Relaxed structures from a DFT study of a free-standing (110) film of 8 cation layers cut from anatase (I41/amd) TiO2; bare

They can include metastable forms, forms that only their symmetry keeps from distorting, and reference structures, such as a clean host or a free molecule. Many lattices were held, and may come from another functional. Learned potentials proposed many of the starting structures, and made any amorphous part.

A film (16 O and 8 Ti atoms), relaxed in r2SCAN+rVV10:
24
Lattice="5.3382 0 0 2.6691 4.7649 0 0 0 23.8" pbc="T T F"
O 2.903 1.794 6.994
O 5.359 3.025 7.211
Ti 2.62 0.047 7.563
Ti 3.988 2.422 8.327
O 3.742 4.465 8.409
O 3.828 0.426 8.813
O 5.382 2.009 9.816
O 2.686 2.832 9.856
Ti 5.319 0.03 10.037
Ti 1.341 2.392 11.107
O 1.393 0.416 11.188
O 6.742 4.368 11.347
O 5.269 2.783 12.453
O 2.611 1.969 12.612
Ti 5.332 4.758 12.693
Ti 4.023 2.355 13.763
O 3.987 4.318 13.944
O 3.96 0.376 13.984
O 5.514 1.959 14.987
O 2.931 2.685 15.391
Ti 2.685 4.728 15.473
Ti 1.384 2.337 16.237
O 6.652 4.124 16.589
O 1.101 0.59 16.806

A film (16 O and 8 Ti atoms), relaxed in r2SCAN+rVV10:
24
Lattice="5.3382 0 0 2.6691 4.7649 0 0 0 23.8" pbc="T T F"
O 2.925 1.76 6.982
O 5.379 2.991 7.235
Ti 2.633 0.017 7.564
Ti 3.987 2.392 8.328
O 3.75 4.452 8.405
O 3.832 0.407 8.818
O 2.66 2.805 9.808
O 5.361 1.983 9.866
Ti 5.334 0.007 10.035
Ti 1.368 2.361 11.109
O 1.399 0.359 11.198
O 6.756 4.314 11.34
O 2.752 1.931 12.461
O 5.402 2.741 12.602
Ti 5.372 4.744 12.691
Ti 4 2.39 13.765
O 4.026 4.364 13.934
O 3.995 0.421 13.993
O 2.499 2.788 14.983
O 5.086 2.068 15.394
Ti 5.322 0.009 15.472
Ti 6.638 2.398 16.237
O 1.375 0.607 16.566
O 6.928 4.142 16.818
